Relaxed structures: amorphous B66Si29H5 at 2.212 g/cm³

A learned potential made each cell by melting and quenching, and DFT then relaxed it at 0 K.

A cell of the glass, at a fixed density (B69H5Si30), relaxed in r2SCAN+rVV10:
104
Lattice="10.6154 0 0 0 10.6154 0 0 0 10.6154" pbc="T T T"
B 1.604 3.162 0.07
B 3.061 5.803 0.171
Si 6.704 5.931 0.262
B 1.157 8.861 0.34
B 3.372 2.718 0.512
Si 10.569 2.29 0.611
Si 6.76 2.861 0.587
B 8.87 3.872 0.784
Si 7.733 0.833 0.987
B 10.132 8.935 1.02
B 4.057 4.467 1.092
Si 2.561 7.621 1.135
B 2.35 4.261 1.225
H 3.479 1.853 1.338
Si 6.179 9.697 1.353
Si 4.193 8.898 2.116
Si 0.611 10.266 2.135
B 9.535 3.126 2.232
B 7.872 3.534 2.187
B 6.625 6.272 2.352
B 10.266 1.585 2.629
B 8.506 1.718 2.626
B 9.731 8.857 2.676
Si 4.987 5.075 2.835
B 5.229 7.345 2.967
Si 7.793 9.166 3.032
H 5.363 0.797 3.118
Si 1.874 3.883 3.216
B 7.133 4.704 3.157
Si 9.833 6.947 3.323
B 10.612 3.188 3.631
B 6.828 7.54 3.579
Si 2.464 9.896 3.614
B 7.889 6.233 3.667
Si 2.314 7.436 3.712
B 0.791 1.733 4.03
B 5.999 0.866 4.129
B 7.716 1.391 4.091
B 4.175 6.624 4.198
B 0.013 8.859 4.15
B 6.122 4.036 4.479
B 7.346 10.354 4.505
B 5.488 7.692 4.643
B 3.149 3.78 4.746
B 6.421 2.404 4.844
B 7.612 5.018 4.849
B 0.53 7.269 4.802
B 1.85 0.837 4.905
B 4.563 4.958 4.887
H 5.265 9.012 5.119
Si 9.259 3.712 5.261
B 6.917 6.753 5.303
B 8.624 0.504 5.44
B 5.894 10.308 5.432
Si 0.001 10.427 5.467
B 8.06 2.156 5.623
B 5.231 1.34 5.67
B 5.023 6.488 5.794
Si 3.287 2.058 5.936
B 6.146 5.117 5.879
B 1.598 6.749 5.997
Si 2.648 5.051 6.096
B 7.422 10.007 6.255
B 0.093 7.101 6.523
B 6.584 2.174 6.606
Si 7.769 7.941 6.721
B 6.116 0.514 6.995
B 7.899 1.004 6.995
Si 6.358 3.946 7.54
Si 10.066 4.001 7.481
Si 4.291 7.163 7.6
B 9.441 7.23 7.587
Si 10.53 10.114 7.843
B 3.265 2.838 8.021
B 3.167 4.616 7.953
Si 1.847 7.399 8.017
B 9.109 0.814 8.383
Si 6.204 8.181 8.393
B 8.998 2.507 8.495
B 8.203 4.179 8.5
B 9.244 5.618 8.508
H 3.741 10.259 8.508
Si 4.863 0.615 8.611
Si 1.473 3.733 8.695
B 4.749 4.011 8.795
B 9.847 8.322 8.844
B 4.002 5.716 8.987
B 2.232 5.688 9.1
B 0.921 8.79 9.179
B 4.223 2.351 9.418
H 2.072 1.014 9.487
B 2.497 2.128 9.557
Si 6.576 10.249 9.713
B 8.553 10.575 9.847
B 9.254 1.561 9.933
B 8.326 3.195 9.922
B 8.422 5.033 10.07
B 4.889 5.209 10.331
Si 10.349 5.911 10.267
B 10.467 7.928 10.338
B 9.021 8.902 10.299
B 4.969 3.469 10.545
B 1.411 4.917 10.5
Si 7.246 8.113 10.571

A cell of the glass, at a fixed density (B67H5Si30), relaxed in r2SCAN+rVV10:
102
Lattice="10.5672 0 0 0 10.5672 0 0 0 10.5672" pbc="T T T"
B 4.388 1.051 0.061
B 7.362 0.409 0.232
B 6.941 3.303 0.276
Si 7.84 7.956 0.421
B 8.698 9.731 0.355
Si 2.414 3.72 0.673
B 1.4 0.169 0.817
B 7.887 1.996 0.862
B 1.137 2.167 0.919
B 4.11 2.64 0.864
B 5.597 0.036 1.019
B 10.225 10.398 1.076
B 5.547 3.577 1.197
Si 5.035 8.643 1.312
Si 5.216 5.506 1.422
Si 9.747 2.064 1.638
Si 1.966 6.813 1.559
B 4.105 1.195 1.801
B 7.046 0.866 1.904
B 6.739 2.639 2.088
Si 6.689 7.185 2.196
B 0.978 9.862 2.234
B 2.335 4.939 2.339
Si 8.679 10.47 2.399
Si 2.236 1.016 2.539
B 4.931 2.551 2.467
B 3.684 6.068 2.573
B 5.57 0.888 2.656
B 1.76 8.413 2.66
H 9.689 7.427 2.776
B 3.536 7.841 2.794
H 7.315 3.193 2.975
B 3.272 4.94 3.774
B 9.212 7.725 3.828
Si 10.118 3.075 3.856
B 0.911 9.398 3.901
B 7.438 7.901 3.979
B 8.504 9.441 4.076
Si 5.132 10.175 4.128
B 3.931 6.632 4.165
Si 4.285 3.264 4.256
Si 2.411 8.151 4.51
B 2.238 1.127 4.592
Si 1.421 4.454 4.564
B 8.379 6.589 4.801
B 10.047 8.935 4.761
Si 8.487 4.47 4.894
B 6.749 9.274 4.868
B 3.552 0.094 5.29
B 1.914 10.083 5.275
B 9.867 7.308 5.403
Si 0.248 1.284 5.527
B 3.463 1.945 5.602
Si 1.095 6.491 5.632
B 9.37 10.283 5.57
B 7.658 0.143 5.683
B 6.916 7.62 5.713
Si 5.173 6.507 5.752
Si 7.429 2.252 5.985
Si 6.108 4.236 6.26
B 8.474 6.992 6.461
B 9.536 8.604 6.594
B 6.789 9.629 6.677
B 2.909 9.752 6.718
Si 2.045 3.531 6.808
B 4.047 0.594 6.952
Si 9.143 3.491 6.964
B 1.345 10.351 7.043
B 0.282 2.624 7.142
B 8.417 9.966 7.103
B 2.155 6.733 7.35
B 7.744 8.284 7.285
B 3.463 2.133 7.352
B 4.07 6.677 7.459
Si 7.997 5.373 7.597
B 3.061 8.243 7.607
B 2.54 0.651 7.946
B 2.719 5.176 7.92
Si 0.285 8.953 8.061
Si 5.433 10.133 8.053
Si 4.793 3.342 8.314
Si 0.665 1.251 8.457
B 4.523 8.341 8.523
B 4.3 5.286 8.675
B 1.709 7.774 8.699
H 7.794 2.063 8.846
B 1.543 6.055 8.912
Si 7.173 7.137 8.923
H 0.424 5.637 9.034
B 5.182 6.796 8.965
Si 9.272 10.22 9.08
B 3.021 8.598 9.386
B 2.827 5.155 9.736
B 5.877 0.603 9.835
B 7.178 1.866 9.85
Si 2.8 10.516 9.927
B 5.428 2.537 10.063
B 2.548 6.968 10.213
B 4.277 7.759 10.187
B 4.291 6.024 10.258
B 0.227 1.104 10.548
H 7.501 4.29 10.457

A cell of the glass, at a fixed density (B69H5Si30), relaxed in r2SCAN+rVV10:
104
Lattice="10.6154 0 0 0 10.6154 0 0 0 10.6154" pbc="T T T"
B 6.315 6.571 0.049
Si 3.225 1.883 0.077
B 7.73 0.882 0.274
B 6.261 1.886 0.387
Si 2.973 5.27 0.375
Si 7.981 7.863 0.523
Si 4.172 8.247 0.55
B 7.177 9.795 0.643
B 1.336 2.603 0.663
Si 0.62 9.425 0.695
B 4.842 0.865 0.751
B 9.155 4.911 0.831
B 6.075 5.129 0.93
B 5.403 9.814 0.942
B 7.683 5.894 1.079
B 4.69 6.233 1.053
B 1.503 6.41 1.333
B 2.686 3.436 1.43
B 10.58 5.7 1.462
B 10.513 2.05 1.628
B 7.351 1.878 1.771
B 7.948 0.217 1.883
Si 2.295 8.264 1.948
B 5.59 1.885 2.013
Si 9.921 0.129 2.176
B 10.208 3.956 2.188
B 1.219 2.827 2.348
B 6.54 9.847 2.298
B 5.107 0.242 2.396
B 5.206 5.17 2.446
Si 8.176 3.597 2.452
B 6.974 5.224 2.5
B 7.722 6.864 2.569
Si 4.29 3.298 2.752
B 4.532 6.759 2.784
B 6.646 0.849 2.987
B 0.413 5.329 3.096
Si 9.582 6.812 3.118
B 6.15 6.442 3.453
Si 7.004 8.534 3.633
B 3.353 7.502 3.825
Si 3.733 0.174 3.876
B 10.189 9.95 3.939
B 2.56 9.11 3.994
Si 1.72 1.893 4.119
H 6.752 1.015 4.159
B 5.178 7.627 4.172
B 10.163 8.314 4.182
H 8.693 1.324 4.417
Si 9.595 4.098 4.358
B 3.778 2.304 4.533
Si 1.763 6.153 4.556
B 1.05 9.274 4.828
B 9.3 0.449 4.931
B 8.66 9.172 4.869
B 0.453 0.455 4.962
B 4.052 8.731 4.982
B 0.5 7.546 5.444
Si 5.963 6.155 5.537
B 9.356 7.469 5.519
Si 8.311 5.709 5.606
B 2.628 3.039 5.669
B 2.485 4.939 6.013
B 4.246 2.898 6.109
B 4.424 4.989 6.265
B 10.131 0.796 6.376
Si 10.245 2.896 6.432
B 8.661 10.323 6.389
B 4.789 9.148 6.526
B 0.917 10.352 6.497
B 8.641 8.612 6.648
B 1.08 8.677 6.621
B 1.489 3.584 6.764
H 6.59 3.726 6.836
H 7.666 0.21 6.854
B 10.258 7.714 6.972
Si 6.587 8.052 6.964
B 5.424 3.775 7.099
Si 2.987 8.009 7.124
B 3.287 5.9 7.294
B 2.86 2.323 7.354
B 10.097 9.55 7.382
Si 9.105 4.627 7.586
Si 2.331 0.41 7.699
B 1.779 5.093 7.741
B 4.639 2.336 7.791
B 4.733 5.292 8.029
B 3.826 9.633 8.046
Si 0.095 6.22 8.242
Si 5.218 0.385 8.389
B 1.901 3.5 8.501
H 10.071 9.729 8.567
B 4.936 3.778 8.773
Si 5.625 6.969 8.806
B 3.445 2.866 8.959
B 3.203 4.745 8.978
B 4.19 8.4 9.156
B 0.882 2.825 9.685
Si 8.62 3.928 9.745
Si 1.203 0.589 9.801
B 6.147 0.264 10.232
Si 6.278 3.654 10.189
Si 9.636 1.812 10.408
Si 10.302 7.228 10.487

A cell of the glass, at a fixed density (B68H6Si30), relaxed in r2SCAN+rVV10:
104
Lattice="10.5936 0 0 0 10.5936 0 0 0 10.5936" pbc="T T T"
B 3.471 0.011 0.007
Si 10.571 8.579 0.092
Si 10.085 2.013 0.229
H 1.461 4.223 0.245
Si 4.555 3.57 0.776
Si 7.181 0.45 1.127
B 5.786 5.018 1.264
B 1.501 4.208 1.43
H 1.47 1.604 1.504
B 5.787 1.976 1.517
Si 7.966 4.578 1.537
B 5.768 8.364 1.52
Si 3.184 6.919 1.618
B 7.533 7.887 1.61
B 3.207 10.257 1.576
B 6.12 6.591 1.843
Si 1.622 8.801 1.903
B 8.804 1.281 1.989
B 9.376 2.887 2.039
B 6.214 3.554 2.108
B 3.022 3.687 2.1
B 1.608 2.483 2.34
Si 10.567 7.172 2.31
B 0.203 3.661 2.422
B 2.425 5.299 2.375
B 6.821 9.441 2.372
B 0.724 5.319 2.509
B 7.688 6.316 2.483
B 4.821 7.425 2.63
B 7.755 2.751 2.693
B 8.774 7.503 3.059
B 5.161 9.052 3.068
B 3.916 10.199 3.108
Si 4.776 1.429 3.156
B 3.161 2.596 3.336
B 8.199 9.198 3.373
B 9.261 10.561 3.502
B 9.331 1.686 3.646
B 6.186 6.28 3.639
B 0.283 2.539 3.668
B 3.229 4.347 3.836
B 6.261 2.703 3.899
Si 5.268 4.541 3.926
Si 0.494 9.626 3.91
B 1.686 5.51 3.962
B 1.839 1.781 4.122
B 0.281 4.308 4.149
B 8.028 6.348 4.197
B 6.575 9.037 4.283
B 5.226 7.821 4.351
B 8.009 2.715 4.462
Si 2.568 10.57 4.577
B 8.342 7.991 4.682
Si 9.044 4.723 4.909
B 2.77 2.939 5.007
B 6.721 7.246 5.018
B 8.577 1.053 5.078
B 1.056 2.839 5.205
B 1.847 4.415 5.233
Si 1.679 7.067 5.207
B 0.101 8.297 5.411
Si 6.984 10.282 5.839
H 3.535 2.629 5.878
Si 3.741 7.92 5.901
Si 6.665 3.042 6.011
B 9.268 8.615 6.092
H 0.58 2.44 6.216
Si 3.495 10.151 6.761
B 9.18 4.819 6.887
Si 8.989 1.426 6.987
Si 6.443 6.961 6.966
B 6.445 1.378 7.125
Si 1.807 5.206 7.11
Si 0.366 7.324 7.285
B 8.355 9.404 7.254
B 5.481 10.487 7.356
B 7.713 4.1 7.451
B 6.654 8.928 7.543
Si 4.082 6.291 7.63
B 9.33 3.265 7.725
B 7.877 5.801 7.731
B 9.591 6.056 8.044
B 10.538 4.529 8.061
B 8.783 0.075 8.549
B 7.521 1.588 8.626
B 5.938 0.924 8.732
B 7.766 9.246 8.909
B 6.039 9.75 8.939
Si 2.31 10.389 8.898
B 8.057 3.187 8.958
B 7.202 4.776 8.995
Si 1.607 8.173 9.076
H 6.047 4.858 9.273
B 9.757 3.512 9.437
B 8.406 6.067 9.396
Si 0.002 0.112 9.613
B 9.981 5.263 9.604
B 7.323 0.197 9.654
Si 3.558 7.134 9.814
B 8.464 4.468 10.179
Si 4.801 1.448 10.295
H 0.173 5.753 10.346
Si 8.331 7.866 10.313
Si 4.839 9.003 10.373

A cell of the glass, at a fixed density (B69H5Si30), relaxed in r2SCAN+rVV10:
104
Lattice="10.6154 0 0 0 10.6154 0 0 0 10.6154" pbc="T T T"
B 6.572 2.5 0.062
B 6.382 8.756 0.108
B 7.122 10.365 0.093
Si 9.839 3.311 0.308
Si 3.734 7.271 0.312
B 5.836 4.025 0.423
B 7.119 5.381 0.375
B 8.882 5.001 0.841
H 3.106 0.131 0.86
B 6.101 1.011 0.893
Si 1.18 0.304 1.012
B 7.619 3.651 1
Si 2.651 4.025 1.026
Si 1.483 7.139 1.02
B 4.867 8.85 0.956
B 7.889 9.109 1.034
B 4.357 10.48 1.178
H 8.961 0.73 1.639
B 4.63 4.179 1.716
B 3.549 5.777 1.732
B 7.931 0.123 1.788
Si 0.853 2.632 1.887
Si 6.47 6.397 1.943
B 6.475 8.353 1.925
B 9.568 5.448 2.291
B 4.981 0.869 2.383
B 1.954 5.629 2.383
Si 1.082 8.992 2.389
B 6.663 1.156 2.644
B 4.759 9.567 2.698
B 4.909 5.576 2.781
B 8.012 9.112 2.797
Si 3.883 2.47 2.867
Si 7.238 3.122 2.999
B 0.466 5.048 3.004
B 3.325 6.481 3.426
B 5.271 3.932 3.571
Si 3.159 8.604 3.603
B 6.379 9.074 3.615
B 7.463 10.554 3.61
Si 7.971 5.835 3.728
B 9.969 6.277 3.749
B 5.754 0.091 3.79
B 0.07 3.34 3.761
Si 9.838 8.361 3.773
B 9.05 2.741 4.222
B 4.742 5.918 4.389
Si 2.124 2.334 4.59
B 0.266 5.09 4.702
Si 2.218 5.29 4.687
Si 6.401 7.287 4.787
B 4.49 2.918 4.87
B 8.133 4.12 4.941
Si 8.454 0.991 5.06
B 9.308 5.425 5.239
B 9.854 3.723 5.413
B 2.891 9.43 5.438
Si 5.113 0.978 5.498
B 4.697 4.497 5.455
B 2.128 0.501 5.67
B 3.087 3.798 5.677
B 10.315 8.974 5.789
B 5.317 6.04 5.98
B 0.672 10.375 6.129
Si 6.617 4.17 6.343
B 9.572 10.554 6.301
B 3.653 0.011 6.354
B 1.241 8.739 6.733
Si 6.919 1.741 6.777
H 7.857 8.673 6.819
Si 9.316 6.216 7.004
B 3.167 8.806 7.034
B 8.98 9.044 7.034
B 2.816 1.206 7.25
B 10.276 7.872 7.214
Si 10.421 2.92 7.302
B 10.517 0.888 7.4
Si 4.385 7.186 7.433
Si 2.29 3.211 7.486
B 1.494 0.306 7.592
B 9.312 10.44 8.08
B 2.013 9.292 8.173
B 6.941 4.435 8.323
B 0.801 8.082 8.505
B 8.599 5.27 8.569
B 9.725 8.797 8.678
B 7.306 2.684 8.828
H 4.822 2.935 8.803
B 9.07 3.553 8.822
Si 6.036 7.517 9.047
Si 7.994 0.661 9.211
Si 2.774 4.84 9.244
B 7.199 5.955 9.221
Si 0.511 10.25 9.232
B 4.317 6.164 9.301
B 5.785 3.387 9.35
H 4.977 10.438 9.38
Si 0.906 6.233 9.542
B 5.737 5.132 9.632
B 9.816 5.03 9.82
B 8.341 2.407 10.097
B 8.556 6.135 10.215
Si 8.919 8.062 10.334
B 5.433 10.204 10.463

A cell of the glass, at a fixed density (B67H5Si30), relaxed in r2SCAN+rVV10:
102
Lattice="10.5672 0 0 0 10.5672 0 0 0 10.5672" pbc="T T T"
B 5.766 3.984 0.199
B 1.826 3.993 0.453
Si 9.18 6.949 0.671
Si 7.642 4.426 0.753
Si 10.264 1.497 1.204
Si 3.91 2.357 1.245
Si 8.624 10.249 1.357
B 0.664 3.704 1.501
Si 5.302 9.587 1.517
B 6.754 0.483 1.62
Si 1.669 0.164 1.681
B 5.097 3.931 1.749
Si 4.02 6.524 2.076
B 9.16 8.494 2.088
B 2.369 3.397 2.209
B 7.956 7.223 2.24
B 8.527 4.191 2.447
B 9.921 3.061 2.469
B 10.171 4.75 2.456
B 8.937 5.877 2.562
B 2.739 1.595 2.685
Si 6 7.639 2.656
B 0.124 8 2.716
B 3.803 4.629 2.825
B 5.593 0.376 3.028
B 1.324 9.232 2.96
B 4.483 1.613 3.214
B 10.556 6.338 3.211
Si 7.346 1.219 3.38
Si 2.462 7.723 3.443
B 5.197 3.677 3.493
B 9.138 7.351 3.513
B 1.806 2.503 3.811
Si 7.257 3.609 3.802
B 2.369 4.204 3.807
Si 10.408 1.899 4.172
B 3.192 1.501 4.365
H 7.725 10.447 4.445
B 3.97 4.442 4.641
Si 0.86 5.221 4.641
Si 0.504 10.186 4.574
B 6.417 10.429 4.646
B 4.494 2.634 4.67
Si 6.179 8.331 4.954
B 2.866 3.085 5.06
B 2.923 7.275 5.417
Si 8.47 7.397 5.499
H 5.279 2.442 5.643
B 8.144 3.911 5.57
Si 2.568 0.11 5.716
B 9.917 4.385 5.746
B 9.41 2.658 5.799
B 3.869 5.754 5.995
B 4.509 7.754 6.118
Si 6.144 1.135 6.269
B 2.021 5.98 6.277
B 2.973 8.776 6.314
Si 10.268 8.8 6.325
B 8.666 5.455 6.421
B 7.765 2.514 6.676
Si 2.039 2.978 6.833
B 1.534 7.692 6.772
B 0.032 3.284 6.961
B 7.338 4.31 7.062
H 7.284 8.633 7.274
Si 5.389 5.038 7.409
B 10.201 5.007 7.399
B 2.737 1.122 7.549
B 9.369 2.051 7.475
B 2.734 4.847 7.453
B 4.158 8.681 7.55
B 4.636 0.692 7.652
B 1.012 6.042 7.742
Si 10.104 0.089 7.981
B 2.48 8.672 7.958
B 8.628 5.012 8.204
B 7.989 3.169 8.306
B 4.029 3.79 8.41
B 9.828 3.551 8.517
B 1.548 0.003 8.588
B 3.89 2.024 8.633
Si 6.746 8.777 8.677
B 4.982 9.733 8.665
H 1.005 6.577 8.829
B 2.219 1.482 9.199
B 3.704 8.522 9.219
B 5.058 0.788 9.341
Si 6.353 6.48 9.29
B 4.922 4.824 9.541
B 1.992 9.133 9.503
Si 2.798 5.056 9.559
Si 8.456 10.122 9.585
B 8.602 4.021 9.676
B 8.228 5.759 9.811
B 7.228 3.055 9.921
Si 0.579 2.667 9.957
H 1.225 8.412 10.084
B 3.627 1.227 10.228
B 2.302 0.089 10.319
Si 6.786 1.175 10.278
Si 4.141 6.836 10.308
B 4.149 9.996 10.295
